Relaxed surfaces of Hf5Si3N (P63/mcm)

Miller indices refer to the conventional cell with roughly a = 7.8 Å, c = 5.5 Å. A slab's termination, or an adsorbate's site, needn't be the most stable one. Unless it was free, the lattice is the bulk crystal's, which may come from another functional.

A (0001) slab (20 Hf, 4 N and 12 Si atoms), relaxed in r2SCAN with the first 15 atoms held:
36
Lattice="7.7989 0 0 -3.8994 6.754 0 0 0 26.0514" pbc="T T F"
Si 3.16 0 11.644
Hf 5.964 0 11.644
Hf 0.917 1.589 11.644
Si -1.58 2.737 11.644
Si 2.319 4.017 11.644
Hf -2.982 5.165 11.644
N 0 0 13.026
Hf 3.899 2.251 13.026
Hf 0 4.503 13.026
Hf 1.835 0 14.407
Si 4.639 0 14.407
Hf -0.917 1.589 14.407
Si 1.58 2.737 14.407
Si -2.319 4.017 14.407
Hf 2.982 5.165 14.407
Hf 3.899 2.251 7.459
Hf 0 4.503 7.459
Si 4.685 0 8.716
Si 1.557 2.697 8.716
Si -2.342 4.057 8.716
Hf 1.933 0 9.09
Hf -0.966 1.674 9.09
Hf 2.933 5.08 9.09
N 0 0 10.184
Hf 3.899 2.251 10.205
Hf 0 4.503 10.205
N 0 0 15.736
Hf 3.899 2.251 15.95
Hf 0 4.503 15.95
Si 3.136 0 17.09
Si -1.568 2.716 17.09
Si 2.332 4.038 17.09
Hf 6.061 0 17.176
Hf 0.869 1.505 17.176
Hf -3.031 5.249 17.176
N 0 0 18.279
